Relaxed point defects in RhAsSe (P21)

Each is one defect in a periodic cell, named by the atoms that it adds and removes. Nearby atoms may have rearranged, and its site needn't be the most stable one. Unless it was free, the lattice is the bulk crystal's, which may come from another functional.

One Se vacancy (As24Rh24Se23), relaxed in r2SCAN+rVV10:
71
Lattice="0.0003 5.9498 -8.4105 -8.4158 5.9498 -0.0042 0.0003 23.7994 -8.4105" pbc="T T T"
Rh -3.127 29.744 -15.794
Se -7.389 31.998 -14.788
Se -5.258 29.053 -14.649
As -0.058 23.03 -13.67
Se -2.05 24.42 -13.669
Rh -5.228 26.741 -13.641
Rh -1.081 26.767 -13.647
As -5.244 24.483 -12.657
As -5.268 30.454 -12.663
As -3.151 27.474 -12.573
As -3.129 21.3 -12.263
Rh -3.155 17.807 -11.644
Rh -3.171 23.743 -11.573
Rh -7.33 23.796 -11.585
As -8.382 26.012 -11.559
Se -6.385 27.421 -11.564
Rh -7.333 29.756 -11.583
Se -6.385 21.485 -11.546
Se -3.16 26.078 -10.587
Se -1.029 17.139 -10.456
Se -1.02 23.097 -10.444
Se -4.268 17.249 -9.498
As -6.299 18.594 -9.469
Se -4.274 23.116 -9.472
As -6.281 24.519 -9.477
Rh -1.027 14.837 -9.434
Rh -5.29 14.88 -9.431
Rh -5.338 20.835 -9.435
Rh -0.997 20.833 -9.436
Rh -5.303 26.762 -9.446
As -1.024 12.591 -8.458
As -1.043 18.57 -8.489
As -1.037 24.507 -8.46
As -7.386 15.572 -8.36
As -7.402 21.509 -8.353
As -7.387 27.478 -8.358
Se -4.132 8.267 -7.352
As -2.128 9.663 -7.361
Rh -7.401 11.872 -7.384
Rh -3.124 11.893 -7.395
Rh -7.371 17.809 -7.383
Rh -3.118 17.847 -7.391
Se -4.111 20.167 -7.39
As -2.116 21.569 -7.357
Rh -7.38 23.76 -7.397
Se -4.125 14.221 -7.329
As -2.126 15.613 -7.321
Se -7.376 14.164 -6.372
Se -7.363 20.102 -6.372
Se -5.265 11.218 -6.238
Se -5.23 17.133 -6.223
As -0.055 5.198 -5.257
Se -2.039 6.61 -5.271
As -0.032 11.149 -5.268
Se -2.028 12.541 -5.294
Rh -5.244 8.913 -5.223
Rh -1.076 8.935 -5.242
Rh -5.224 14.829 -5.183
Rh -1.074 14.855 -5.221
As -3.146 9.625 -4.164
As -5.255 12.604 -4.23
Rh -3.179 5.933 -3.19
As -8.371 8.174 -3.151
Rh -7.341 11.903 -3.171
As -8.368 14.126 -3.156
Se -6.386 9.587 -3.134
Se -3.156 8.244 -2.158
Se -1.041 5.243 -2.038
Se -4.296 5.293 -1.068
As -6.292 6.696 -1.054
Rh -1.035 2.947 -1.029
